Relaxed point defects in Zn2InSbN4 (Pmn21)

Each is one defect in a periodic cell, named by the atoms that it adds and removes. Nearby atoms may have rearranged, and its site needn't be the most stable one. Unless it was free, the lattice is the bulk crystal's, which may come from another functional.

N in place of one In atom (In7N33Sb8Zn16, charge +2, atomic moments summing to 1.4 μB), loosely relaxed in r2SCAN+rVV10:
64
Lattice="6.7695 5.7805 -5.4616 6.7695 -5.7805 -5.4616 -6.7695 5.7805 -5.4616" pbc="T T T"
N 6.779 4.87 -14.199
Zn 8.471 3.852 -13.653
Zn 5.082 3.868 -13.646
N 6.764 1.07 -11.651
N 1.921 3.685 -11.731
N 5.006 3.785 -11.621
N 8.63 3.796 -11.62
N 1.743 9.511 -11.609
N 3.351 0.866 -11.452
N 10.16 0.906 -11.501
N 3.361 6.663 -11.491
Zn 1.65 1.919 -10.902
Zn 5.056 1.89 -10.935
Zn 8.464 1.902 -10.926
Sb 3.42 4.758 -10.901
In 6.784 4.764 -10.932
Zn 1.706 7.622 -10.88
In 0.008 10.525 -10.894
N 3.4 -1.087 -8.902
N 10.165 -1.06 -8.923
N 6.842 -0.958 -8.929
N 1.593 1.944 -8.891
N 5.15 1.929 -8.884
N 8.355 1.943 -8.869
N -1.622 1.951 -8.899
N 3.399 4.715 -8.914
N -1.643 7.742 -8.885
N 1.589 7.734 -8.891
N 6.766 4.864 -8.775
N -0.008 4.84 -8.547
Zn 5.166 -1.867 -8.32
Sb 6.752 0.914 -8.312
Zn 1.702 3.85 -8.259
Zn 8.452 -1.924 -8.226
Sb -0.004 1.011 -8.164
In 3.359 0.964 -8.213
In 10.141 0.976 -8.183
Zn -1.699 3.848 -8.219
Zn 5.089 3.837 -8.206
Zn 8.424 3.835 -8.178
Sb -0.025 6.816 -8.196
In 3.372 6.762 -8.205
In -3.407 6.781 -8.133
N 5.334 -1.152 -6.292
N 6.769 -4.766 -6.185
N 6.749 0.676 -6.171
N -0.031 1.033 -6.165
N -1.82 3.77 -6.174
N 1.796 3.794 -6.208
N 4.995 3.807 -6.168
N 3.318 0.929 -6.039
N 6.081 -0.321 -5.67
In -0.011 4.761 -5.611
Zn 1.635 1.934 -5.452
Sb 3.364 4.752 -5.459
Zn 5.112 -4.129 -5.378
Sb 3.362 -0.942 -5.38
Zn -1.716 1.9 -5.434
Zn 4.855 2.003 -5.386
Sb -3.414 4.71 -5.446
N 3.369 -1.056 -3.409
N 1.6 1.941 -3.425
N -1.619 1.987 -3.375
Sb -0.01 0.998 -2.725

N in place of one In atom (In7N33Sb8Zn16, charge -2), loosely relaxed in r2SCAN+rVV10:
64
Lattice="6.7695 5.7805 -5.4616 6.7695 -5.7805 -5.4616 -6.7695 5.7805 -5.4616" pbc="T T T"
N 6.747 4.897 -14.223
Zn 5.064 3.869 -13.619
Zn 8.421 3.862 -13.604
N 2.011 3.628 -11.791
N 6.721 1.162 -11.647
N 5.031 3.873 -11.595
N 8.456 3.863 -11.593
N 1.748 9.598 -11.581
N 3.365 0.89 -11.479
N 10.095 0.918 -11.518
N 3.357 6.672 -11.483
Sb 3.345 4.729 -10.95
Zn 1.677 1.932 -10.91
Zn 5.029 1.959 -10.929
Zn 8.389 1.973 -10.933
In 6.758 4.834 -10.874
Zn 1.635 7.65 -10.939
N 6.824 -0.833 -8.952
N 3.383 -1.074 -8.876
N 10.17 -1.013 -8.925
N 1.597 1.934 -8.878
N -1.646 1.98 -8.878
N 5.095 1.956 -8.908
N 8.359 1.992 -8.912
N 3.354 4.734 -8.937
N -1.655 7.763 -8.896
N 1.559 7.755 -8.9
N 6.711 4.89 -8.71
Zn 5.192 -1.873 -8.535
Zn 1.664 3.854 -8.251
N -0.045 4.834 -8.261
Zn 8.44 -1.88 -8.24
Sb -0.026 1.029 -8.169
Sb 6.74 1.044 -8.192
In 10.096 1.007 -8.173
Zn 5.025 3.837 -8.186
Zn -1.779 3.899 -8.188
Zn 8.413 3.864 -8.154
Sb -0.052 6.792 -8.192
In 3.319 6.765 -8.224
In 3.366 0.964 -8.117
N 5.979 -1.771 -6.436
N 6.731 1.268 -6.261
N -0.038 1.089 -6.176
N 1.824 3.75 -6.153
N 4.952 3.816 -6.154
N 6.711 -4.733 -6.135
N -1.848 3.773 -6.096
N 3.352 0.803 -5.974
N 6.708 -1.265 -5.732
In 0.001 4.827 -5.73
Zn 5.038 1.846 -5.477
Zn -1.741 1.897 -5.453
In 6.733 4.734 -5.451
Sb 3.362 4.761 -5.452
Zn 5.006 -4.018 -5.379
Sb 3.441 -1.198 -5.428
Zn 1.7 1.862 -5.446
Sb -3.422 4.767 -5.433
N 3.287 -1.016 -3.397
N -1.646 1.959 -3.39
N 1.539 1.962 -3.428
Sb -0.036 1.02 -2.677
In 3.334 1.014 -2.723

N in place of one In atom (In7N33Sb8Zn16, charge +3, atomic moments summing to 0.7 μB), loosely relaxed in r2SCAN+rVV10:
64
Lattice="6.7695 5.7805 -5.4616 6.7695 -5.7805 -5.4616 -6.7695 5.7805 -5.4616" pbc="T T T"
N 6.78 4.875 -14.204
Zn 5.074 3.889 -13.656
Zn 8.471 3.868 -13.651
N 6.766 1.019 -11.704
N 1.955 3.673 -11.732
N 5.017 3.776 -11.619
N 8.629 3.781 -11.609
N 1.755 9.519 -11.602
N 10.171 0.934 -11.483
N 3.378 6.662 -11.515
N 3.362 0.879 -11.437
Zn 1.646 1.913 -10.909
Zn 5.085 1.88 -10.942
Zn 8.444 1.88 -10.929
Sb 3.44 4.764 -10.898
In 6.779 4.772 -10.932
In 0.007 10.542 -10.901
Zn 1.798 7.66 -10.838
N -0.106 4.949 -9.102
N 3.413 -1.081 -8.902
N 10.146 -1.061 -8.948
N 5.157 1.924 -8.859
N -1.629 1.965 -8.895
N 1.565 1.967 -8.9
N 3.368 4.723 -8.912
N -1.656 7.767 -8.879
N 1.6 7.757 -8.871
N 6.798 -0.96 -8.813
N 8.315 1.92 -8.829
N 6.757 4.861 -8.779
Zn 5.134 -1.916 -8.319
Zn -1.681 3.879 -8.275
Zn 1.619 3.889 -8.346
Sb -0.03 6.818 -8.255
Zn 8.461 -1.928 -8.217
Sb 6.722 0.913 -8.209
Sb -0.019 1.014 -8.17
In 3.333 0.984 -8.246
In 10.142 0.972 -8.209
Zn 8.407 3.832 -8.169
Zn 5.073 3.852 -8.208
In 3.372 6.766 -8.186
In -3.414 6.805 -8.12
N 1.758 3.846 -6.267
N 6.773 -4.759 -6.203
N -0.011 1.034 -6.171
N -1.78 3.804 -6.221
N 4.995 3.808 -6.175
N 3.355 0.929 -6.068
N 5.436 -1.406 -5.96
N 6.703 0.563 -5.942
N 6.224 -0.548 -5.496
Zn -1.699 1.915 -5.469
Zn 1.636 1.975 -5.484
Sb -3.392 4.72 -5.46
In -0.01 4.771 -5.52
Sb 3.363 4.768 -5.485
Zn 5.138 -4.051 -5.391
Sb 3.313 -0.912 -5.359
Zn 4.861 2.013 -5.376
N 1.6 1.951 -3.455
N 3.337 -1.04 -3.398
N -1.623 1.969 -3.403
Sb -0.005 0.998 -2.741

N in place of one In atom (In7N33Sb8Zn16, charge +1, atomic moments summing to 0.7 μB), loosely relaxed in r2SCAN+rVV10:
64
Lattice="6.7695 5.7805 -5.4616 6.7695 -5.7805 -5.4616 -6.7695 5.7805 -5.4616" pbc="T T T"
N 6.784 4.865 -14.203
Zn 8.476 3.847 -13.651
Zn 5.077 3.871 -13.627
In 3.374 6.738 -13.628
N 1.784 3.77 -11.671
N 6.765 1.076 -11.648
N 5.024 3.805 -11.609
N 8.638 3.801 -11.617
N 1.754 9.497 -11.605
N 10.163 0.91 -11.519
N 3.373 6.639 -11.483
N 3.351 0.845 -11.439
Sb 3.323 4.686 -10.952
Zn 5.045 1.905 -10.937
Zn 8.469 1.904 -10.928
Zn 1.644 1.984 -10.919
In 6.779 4.764 -10.926
Zn 1.713 7.596 -10.89
In 0.02 10.522 -10.899
N 3.409 -1.099 -8.898
N 10.173 -1.062 -8.937
N 6.852 -0.964 -8.943
N -1.623 1.945 -8.903
N 1.595 1.94 -8.891
N 5.161 1.924 -8.882
N 8.365 1.938 -8.873
N 3.408 4.708 -8.939
N -1.649 7.745 -8.884
N 1.593 7.728 -8.896
N 6.778 4.862 -8.767
N -0.011 4.842 -8.495
Zn 5.184 -1.87 -8.312
Sb 6.763 0.9 -8.319
Zn 1.71 3.855 -8.28
Zn 8.469 -1.937 -8.166
Sb 0.002 1.007 -8.167
In 3.362 0.962 -8.223
Zn -1.702 3.843 -8.216
Zn 5.087 3.84 -8.222
Zn 8.434 3.83 -8.175
In 3.381 6.737 -8.23
Sb -0.026 6.829 -8.194
In -3.422 6.803 -8.109
N 5.323 -1.127 -6.297
N 6.775 -4.773 -6.181
N 6.728 0.706 -6.18
N -0.027 1.034 -6.17
N -1.808 3.748 -6.169
N 1.807 3.797 -6.218
N 5.003 3.807 -6.176
N 3.313 0.939 -6.045
N 6.059 -0.286 -5.667
In -0.004 4.757 -5.619
Zn 1.634 1.94 -5.457
Sb 3.374 4.756 -5.465
Zn 5.115 -4.135 -5.384
Sb 3.366 -0.93 -5.38
Zn -1.721 1.875 -5.435
Zn 4.858 2.006 -5.389
Sb -3.399 4.7 -5.445
N 3.376 -1.044 -3.405
N 1.596 1.939 -3.44
N -1.61 1.983 -3.372
Sb 0.002 0.998 -2.72

N in place of one In atom (In7N33Sb8Zn16, charge -1, atomic moments summing to 0.7 μB), loosely relaxed in r2SCAN+rVV10:
64
Lattice="6.7695 5.7805 -5.4616 6.7695 -5.7805 -5.4616 -6.7695 5.7805 -5.4616" pbc="T T T"
N 6.757 4.895 -14.218
Zn 5.061 3.877 -13.637
Zn 8.439 3.863 -13.625
N 1.928 3.658 -11.778
N 6.747 1.189 -11.646
N 5.001 3.857 -11.614
N 8.494 3.864 -11.602
N 1.766 9.579 -11.594
N 3.378 0.888 -11.464
N 10.125 0.931 -11.52
N 3.358 6.665 -11.488
Sb 3.322 4.726 -10.955
Zn 1.68 1.929 -10.916
Zn 5.05 1.956 -10.918
Zn 8.425 1.963 -10.917
In 6.726 4.815 -10.898
Zn 1.636 7.63 -10.941
In -0.013 10.487 -10.91
N 3.39 -1.064 -8.872
N 10.161 -1.017 -8.924
N 6.807 -0.845 -8.935
N -1.638 1.98 -8.896
N 1.591 1.955 -8.888
N 5.119 1.962 -8.902
N 8.364 1.981 -8.902
N 3.356 4.728 -8.944
N -1.644 7.771 -8.906
N 1.574 7.762 -8.904
N 6.735 4.874 -8.742
Zn 5.191 -1.889 -8.534
Zn 1.657 3.876 -8.256
N -0.05 4.854 -8.251
Zn 8.423 -1.876 -8.245
Sb -0.015 1.031 -8.175
In 3.369 0.997 -8.172
Sb 6.746 1.029 -8.175
In 10.108 1.005 -8.172
Zn 5.036 3.846 -8.197
Zn 8.413 3.845 -8.157
Zn -1.758 3.892 -8.186
In -3.413 6.842 -8.152
Sb -0.039 6.811 -8.192
In 3.33 6.759 -8.232
N 5.814 -1.9 -6.31
N 6.765 -4.779 -6.158
N -0.033 1.072 -6.18
N 6.73 1.2 -6.235
N 1.814 3.789 -6.164
N 4.961 3.832 -6.167
N -1.84 3.767 -6.102
N 3.333 0.912 -6.007
N 6.59 -1.387 -5.652
In -0.008 4.853 -5.722
Zn -1.743 1.888 -5.454
Zn 5.067 1.887 -5.483
Sb 3.366 4.767 -5.452
Zn 5.076 -4.133 -5.379
Sb 3.345 -1.008 -5.401
Zn 1.649 1.936 -5.45
Sb -3.413 4.757 -5.433
N 3.302 -0.997 -3.392
N -1.63 1.946 -3.394
N 1.561 1.958 -3.435
Sb -0.015 1.002 -2.698

Zn in place of one N atom (In8N31Sb8Zn17, charge +1), loosely relaxed in r2SCAN+rVV10:
64
Lattice="6.7695 5.7805 -5.4616 6.7695 -5.7805 -5.4616 -6.7695 5.7805 -5.4616" pbc="T T T"
N 6.769 4.848 -14.254
Zn 5.109 3.825 -13.639
Zn 8.429 3.825 -13.639
N 1.858 3.816 -11.734
N 6.769 1.13 -11.578
N 5.008 3.863 -11.621
N 8.53 3.863 -11.621
N 1.785 9.622 -11.628
N 3.382 0.938 -11.498
N 10.156 0.938 -11.497
N 3.379 6.723 -11.501
Zn 1.714 1.95 -10.983
Zn 5.072 1.964 -10.95
Zn 8.467 1.964 -10.95
Sb 3.392 4.795 -10.954
In 6.769 4.764 -10.857
Zn 1.682 7.733 -10.889
Zn 0.001 3.424 -9.292
N 3.33 -1.014 -8.907
N 10.208 -1.015 -8.905
N -1.543 1.986 -8.864
N 1.542 1.987 -8.863
N 5.131 2.03 -8.914
N 8.408 2.03 -8.914
N 3.428 4.793 -8.943
N -1.561 7.746 -8.874
N 1.564 7.747 -8.875
N 6.769 -0.845 -8.742
N 6.769 4.917 -8.72
Zn 5.04 -1.891 -8.274
Zn 8.496 -1.892 -8.274
Sb 6.77 1.111 -8.251
In 3.416 0.999 -8.188
In 10.122 0.998 -8.188
Zn 5.102 3.909 -8.184
Zn 8.436 3.909 -8.185
Sb 0.002 6.633 -8.156
In -3.359 6.842 -8.202
In 3.36 6.843 -8.202
Sb 0 0.901 -8.088
Zn -2.089 3.766 -8.019
Zn 2.086 3.771 -8.017
N 4.909 -1.964 -6.272
N 6.769 1.152 -6.251
N 6.769 -4.693 -6.172
N 4.984 3.841 -6.165
N 0 1.043 -6.122
N -1.792 3.85 -6.101
N 1.791 3.85 -6.099
N 3.391 0.943 -6.039
In 6.768 -0.907 -5.8
Zn 5.054 -3.831 -5.522
Sb 3.376 -0.985 -5.492
In 6.769 4.809 -5.492
In -0.001 4.869 -5.455
Zn -1.705 1.923 -5.442
Zn 1.704 1.923 -5.442
Zn 5.088 1.952 -5.428
Sb -3.421 4.821 -5.428
Sb 3.421 4.82 -5.427
N 3.341 -0.988 -3.481
N -1.606 1.985 -3.436
N 1.607 1.984 -3.436
Sb 0.001 1.061 -2.714

Zn in place of one N atom (In8N31Sb8Zn17, charge +3), loosely relaxed in r2SCAN+rVV10:
64
Lattice="6.7695 5.7805 -5.4616 6.7695 -5.7805 -5.4616 -6.7695 5.7805 -5.4616" pbc="T T T"
N 6.769 4.861 -14.252
Zn 5.123 3.821 -13.642
Zn 8.414 3.819 -13.643
N 6.769 1.011 -11.703
N 1.788 3.815 -11.6
N 4.998 3.838 -11.632
N 8.54 3.839 -11.633
N 1.794 9.616 -11.625
N 3.381 0.927 -11.479
N 10.158 0.927 -11.479
N 3.391 6.707 -11.525
Zn 1.705 1.898 -10.969
Zn 5.085 1.929 -11.003
Zn 8.452 1.93 -11.004
Sb 3.408 4.795 -10.929
In 6.769 4.763 -10.871
Zn 1.718 7.728 -10.922
Zn -0.001 3.545 -9.267
N 5.121 2.051 -8.968
N 8.416 2.051 -8.968
N 3.317 -1.014 -8.875
N 10.221 -1.016 -8.875
N -1.498 2.063 -8.88
N 1.496 2.063 -8.88
N 3.427 4.797 -8.928
N -1.575 7.712 -8.903
N 1.576 7.712 -8.903
N 6.769 -0.811 -8.652
N 6.768 4.924 -8.732
Sb 6.769 1.192 -8.283
Sb 0 6.643 -8.264
Zn 5.013 -1.898 -8.237
Zn 8.525 -1.898 -8.237
In 3.407 1.023 -8.213
In 10.13 1.021 -8.215
Zn 5.105 3.922 -8.186
Zn 8.433 3.922 -8.186
In -3.378 6.827 -8.18
In 3.379 6.828 -8.18
Sb -0.001 0.924 -8.086
Zn -2.129 3.76 -7.967
Zn 2.124 3.765 -7.967
N 6.77 1.225 -6.274
N 6.77 -4.711 -6.168
N 4.977 3.834 -6.163
N 4.982 -1.966 -6.138
In 6.769 -0.849 -6.077
N 3.379 0.927 -6.062
N 0 1.044 -6.117
N -1.793 3.839 -6.065
N 1.793 3.839 -6.065
Zn 5.065 -3.883 -5.507
Sb 3.363 -0.986 -5.468
Zn 5.051 1.947 -5.459
In 6.77 4.788 -5.494
Zn -1.705 1.911 -5.424
Zn 1.705 1.911 -5.424
Sb -3.421 4.809 -5.405
In -0.001 4.81 -5.392
Sb 3.424 4.808 -5.406
N 3.342 -0.984 -3.466
N -1.61 2.002 -3.412
N 1.61 2.001 -3.411
Sb 0 1.061 -2.707

Zn in place of one N atom (In8N31Sb8Zn17, charge -1), loosely relaxed in r2SCAN+rVV10:
64
Lattice="6.7695 5.7805 -5.4616 6.7695 -5.7805 -5.4616 -6.7695 5.7805 -5.4616" pbc="T T T"
N 6.769 4.973 -14.189
Zn 5.086 3.95 -13.629
Zn 8.453 3.951 -13.629
N 1.812 3.793 -11.739
N 6.769 1.202 -11.601
N 4.982 3.864 -11.607
N 8.556 3.864 -11.607
N 1.738 9.63 -11.635
N 3.397 0.91 -11.527
N 10.141 0.909 -11.526
N 3.357 6.694 -11.465
Zn 1.717 1.93 -10.97
In 6.768 4.816 -10.951
Zn 5.055 1.956 -10.929
Zn 8.484 1.957 -10.929
Sb 3.349 4.764 -10.932
Zn 1.647 7.72 -10.93
In 0.001 10.603 -10.874
N 3.407 -1.071 -8.913
N 10.131 -1.071 -8.911
N 6.769 -0.875 -8.921
N -1.716 1.831 -8.944
N 1.716 1.832 -8.943
N 5.135 2 -8.9
N 8.402 1.999 -8.9
N 3.403 4.765 -8.924
N -1.614 7.892 -8.906
N 1.615 7.893 -8.906
N 6.769 4.888 -8.793
Zn 0 4.411 -8.55
Zn 5.123 -1.924 -8.294
Zn 8.414 -1.924 -8.293
Sb 6.768 1.033 -8.273
In 3.467 0.903 -8.155
In 10.072 0.904 -8.154
Sb -0.001 1.126 -8.187
Zn 5.12 3.888 -8.194
Zn 8.417 3.888 -8.194
In -3.334 6.832 -8.219
In 3.334 6.832 -8.217
Sb 0.001 6.893 -8.196
Zn -2.124 3.561 -8.071
Zn 2.123 3.562 -8.07
N 4.955 -1.99 -6.278
N 6.77 1.043 -6.275
N 6.769 -4.713 -6.18
N 0 1.089 -6.189
N 5.032 3.849 -6.172
N -1.862 3.794 -6.121
N 1.863 3.792 -6.12
N 3.413 0.914 -6.003
In 0.001 4.841 -5.675
In 6.767 -1.016 -5.562
Zn 5.051 -3.851 -5.509
Sb 3.42 -1.016 -5.471
Zn 5.123 1.939 -5.469
Zn -1.7 1.905 -5.442
Zn 1.701 1.904 -5.441
Sb -3.434 4.793 -5.435
Sb 3.434 4.791 -5.434
N 3.365 -1.017 -3.463
N -1.602 1.936 -3.432
N 1.602 1.936 -3.432
Sb 0 1.009 -2.714

Zn in place of one N atom (In8N31Sb8Zn17, charge +2, atomic moments summing to 0.7 μB), loosely relaxed in r2SCAN+rVV10:
64
Lattice="6.7695 5.7805 -5.4616 6.7695 -5.7805 -5.4616 -6.7695 5.7805 -5.4616" pbc="T T T"
N 6.769 4.858 -14.254
Zn 5.117 3.825 -13.641
Zn 8.421 3.825 -13.641
N 1.839 3.81 -11.681
N 6.769 1.071 -11.637
N 5.008 3.852 -11.626
N 8.531 3.852 -11.626
N 1.787 9.617 -11.627
N 3.384 0.931 -11.49
N 10.155 0.931 -11.49
N 3.383 6.717 -11.512
Zn 1.714 1.923 -10.976
Zn 5.08 1.947 -10.976
Zn 8.459 1.948 -10.976
Sb 3.404 4.796 -10.941
In 6.769 4.77 -10.863
Zn 1.696 7.73 -10.903
Zn 0 3.49 -9.289
N 3.323 -1.013 -8.893
N 10.215 -1.013 -8.892
N -1.524 2.023 -8.872
N 1.523 2.023 -8.872
N 5.129 2.038 -8.939
N 8.409 2.039 -8.939
N 3.426 4.794 -8.935
N -1.57 7.734 -8.885
N 1.57 7.734 -8.886
N 6.769 -0.833 -8.691
N 6.769 4.922 -8.725
Zn 5.023 -1.893 -8.257
Zn 8.515 -1.893 -8.257
Sb 6.77 1.145 -8.26
In 3.413 1.01 -8.2
In 10.125 1.011 -8.2
Zn 5.103 3.914 -8.185
Zn 8.435 3.914 -8.186
Sb 0 6.644 -8.208
In -3.369 6.835 -8.192
In 3.369 6.835 -8.192
Sb -0.001 0.917 -8.089
Zn -2.103 3.763 -7.994
Zn 2.103 3.762 -7.994
N 6.769 1.179 -6.257
N 6.769 -4.697 -6.169
N 4.93 -1.97 -6.22
N 4.982 3.837 -6.164
N 3.386 0.936 -6.05
N 0 1.048 -6.121
N -1.791 3.846 -6.082
N 1.792 3.846 -6.082
In 6.769 -0.893 -5.93
Zn 5.055 -3.857 -5.514
Sb 3.365 -0.985 -5.479
In 6.769 4.802 -5.495
Zn -1.706 1.918 -5.434
Zn 1.705 1.918 -5.434
Zn 5.074 1.949 -5.441
Sb -3.423 4.814 -5.419
In 0 4.838 -5.418
Sb 3.423 4.814 -5.418
N 3.343 -0.987 -3.473
N -1.608 1.994 -3.426
N 1.608 1.994 -3.425
Sb 0 1.063 -2.71

Zn in place of one Sb atom (In8N32Sb7Zn17, charge -3), relaxed in r2SCAN+rVV10:
64
Lattice="6.7695 5.7805 -5.4616 6.7695 -5.7805 -5.4616 -6.7695 5.7805 -5.4616" pbc="T T T"
N 6.769 4.852 -14.171
Zn 5.124 3.9 -13.676
Zn 8.414 3.901 -13.676
In 3.482 6.794 -13.675
N 6.77 1.054 -11.642
N 1.771 3.829 -11.638
N 4.971 3.794 -11.622
N 8.568 3.795 -11.622
N 1.762 9.614 -11.631
N 3.387 0.897 -11.511
N 10.153 0.897 -11.51
N 3.369 6.681 -11.498
In 6.769 4.865 -11.047
Zn 1.667 1.913 -10.874
Zn 5.064 1.915 -10.906
Zn 8.476 1.915 -10.906
In 0 4.768 -10.898
Sb 3.382 4.765 -10.915
Zn 1.696 7.71 -10.938
In 0 10.624 -10.802
N 3.395 -1.059 -8.921
N 10.144 -1.06 -8.921
N 5.159 1.938 -8.873
N 8.38 1.939 -8.873
N -1.612 1.982 -8.923
N 1.611 1.982 -8.923
N 3.396 4.744 -8.916
N -1.615 7.733 -8.898
N 1.614 7.733 -8.898
N 6.769 -0.907 -8.785
N 6.769 4.856 -8.82
N 0 4.891 -8.745
Zn 5.076 -1.917 -8.204
Zn 8.462 -1.917 -8.204
Zn 0 1.039 -8.18
In 3.287 1.014 -8.213
Sb 6.769 1.003 -8.181
Zn -1.685 3.787 -8.216
Zn 1.683 3.787 -8.216
Zn 5.093 3.86 -8.21
Zn 8.445 3.86 -8.21
Sb -0.001 6.808 -8.184
In 3.39 6.778 -8.198
N 6.77 -4.733 -6.232
N 4.998 -1.952 -6.177
N 6.769 1.038 -6.179
N 0 1.081 -6.156
N -1.789 3.823 -6.165
N 1.788 3.823 -6.165
N 5.007 3.834 -6.17
N 3.4 0.901 -6.036
Sb 3.388 -1.016 -5.454
Zn -1.649 1.89 -5.508
Zn 1.648 1.89 -5.509
Zn 5.073 1.93 -5.477
Sb -3.391 4.764 -5.456
In 0 4.768 -5.491
Sb 3.391 4.764 -5.457
Zn 5.106 -3.869 -5.412
N 3.373 -1.037 -3.455
N -1.613 1.971 -3.432
N 1.612 1.971 -3.432
Sb 0 0.993 -2.764
In 3.378 0.997 -2.738

Zn in place of one Sb atom (In8N32Sb7Zn17, charge -2, atomic moments summing to 0.8 μB), loosely relaxed in r2SCAN+rVV10:
64
Lattice="6.7695 5.7805 -5.4616 6.7695 -5.7805 -5.4616 -6.7695 5.7805 -5.4616" pbc="T T T"
N 6.768 4.868 -14.185
Zn 5.105 3.908 -13.67
Zn 8.432 3.91 -13.67
In 3.453 6.791 -13.669
N 6.77 1.047 -11.642
N 1.774 3.819 -11.636
N 4.978 3.804 -11.624
N 8.561 3.804 -11.624
N 1.761 9.616 -11.625
N 3.395 0.896 -11.515
N 10.145 0.896 -11.515
N 3.364 6.681 -11.492
In 6.769 4.863 -11.016
Zn 1.678 1.908 -10.886
Zn 5.069 1.918 -10.911
Zn 8.47 1.918 -10.911
In 0 4.769 -10.913
Sb 3.38 4.764 -10.917
Zn 1.69 7.713 -10.937
In 0 10.636 -10.844
N 3.393 -1.057 -8.92
N 10.145 -1.058 -8.921
N -1.612 1.95 -8.926
N 5.161 1.949 -8.877
N 8.378 1.949 -8.877
N 1.612 1.951 -8.926
N 3.377 4.733 -8.914
N -1.6 7.754 -8.894
N 1.599 7.755 -8.894
N 6.769 -0.907 -8.778
N 0 4.876 -8.754
N 6.769 4.863 -8.806
Zn 5.076 -1.92 -8.204
Zn 8.462 -1.92 -8.204
In 3.316 1.012 -8.207
Sb 6.769 1.009 -8.183
Zn 0.002 1.075 -8.158
Zn -1.68 3.778 -8.211
Zn 1.68 3.778 -8.211
Zn 5.09 3.866 -8.207
Zn 8.449 3.866 -8.207
Sb 0 6.796 -8.181
In 3.384 6.779 -8.203
N 6.77 -4.72 -6.228
N 4.995 -1.962 -6.173
N 6.769 1.039 -6.18
N 0 1.078 -6.167
N -1.786 3.814 -6.168
N 1.786 3.814 -6.168
N 5.008 3.836 -6.163
N 3.405 0.901 -6.03
Sb 3.39 -1.017 -5.455
Zn -1.656 1.882 -5.507
Zn 1.655 1.883 -5.507
Zn 5.079 1.932 -5.476
Sb -3.386 4.764 -5.459
In 0 4.764 -5.482
Sb 3.386 4.764 -5.459
Zn 5.093 -3.873 -5.425
N 3.393 -1.05 -3.452
N -1.616 1.967 -3.436
N 1.616 1.967 -3.436
Sb 0 1.002 -2.761
In 3.385 0.998 -2.742

Zn in place of one In atom (In7N32Sb8Zn17, charge -1), loosely relaxed in r2SCAN+rVV10:
64
Lattice="6.7695 5.7805 -5.4616 6.7695 -5.7805 -5.4616 -6.7695 5.7805 -5.4616" pbc="T T T"
N 6.771 4.874 -14.223
Zn 5.071 3.858 -13.655
Zn 8.471 3.858 -13.655
N 6.772 1.056 -11.684
N 4.971 3.82 -11.619
N 8.572 3.821 -11.619
N 1.695 3.866 -11.592
N 1.781 9.586 -11.627
N 3.373 0.904 -11.497
N 10.17 0.905 -11.496
N 3.393 6.683 -11.503
Zn 5.08 1.913 -10.936
Zn 8.463 1.914 -10.935
Zn 1.669 1.964 -10.936
Zn 0.002 4.811 -10.922
Sb 3.335 4.761 -10.925
In 6.771 4.778 -10.937
Zn 1.677 7.665 -10.94
N 3.399 -1.058 -8.918
N 10.144 -1.058 -8.919
N -1.605 1.959 -8.894
N 1.609 1.958 -8.894
N 5.176 1.951 -8.894
N 8.366 1.952 -8.894
N 3.388 4.731 -8.921
N 0.002 4.881 -8.864
N -1.607 7.748 -8.901
N 1.611 7.748 -8.901
N 6.771 -0.9 -8.804
N 6.771 4.877 -8.773
Zn 5.111 -1.904 -8.156
Zn 8.432 -1.904 -8.156
Sb 0.002 1.016 -8.187
In 3.389 0.993 -8.201
In 10.153 0.993 -8.203
Zn -1.656 3.884 -8.241
Zn 1.659 3.885 -8.242
Zn 5.075 3.855 -8.21
Zn 8.466 3.856 -8.209
Sb 0.002 6.766 -8.234
In 3.386 6.775 -8.2
Sb 6.772 0.99 -8.145
N 6.771 -4.75 -6.19
N 0.002 1.048 -6.185
N 6.771 0.977 -6.158
N -1.776 3.82 -6.185
N 1.78 3.819 -6.186
N 4.992 3.805 -6.166
N 5.08 -1.913 -6.131
N 3.38 0.902 -6.04
Zn 5.108 -3.816 -5.476
Sb 3.44 -1.02 -5.462
Zn -1.697 1.921 -5.47
Zn 1.7 1.921 -5.469
Zn 5.097 1.884 -5.478
Sb -3.381 4.761 -5.459
In 0.002 4.8 -5.484
Sb 3.386 4.76 -5.459
In 6.771 4.774 -5.466
N 3.385 -1.05 -3.458
N -1.602 1.972 -3.429
N 1.606 1.972 -3.429
Sb 0.003 1.015 -2.727
In 3.387 0.994 -2.74
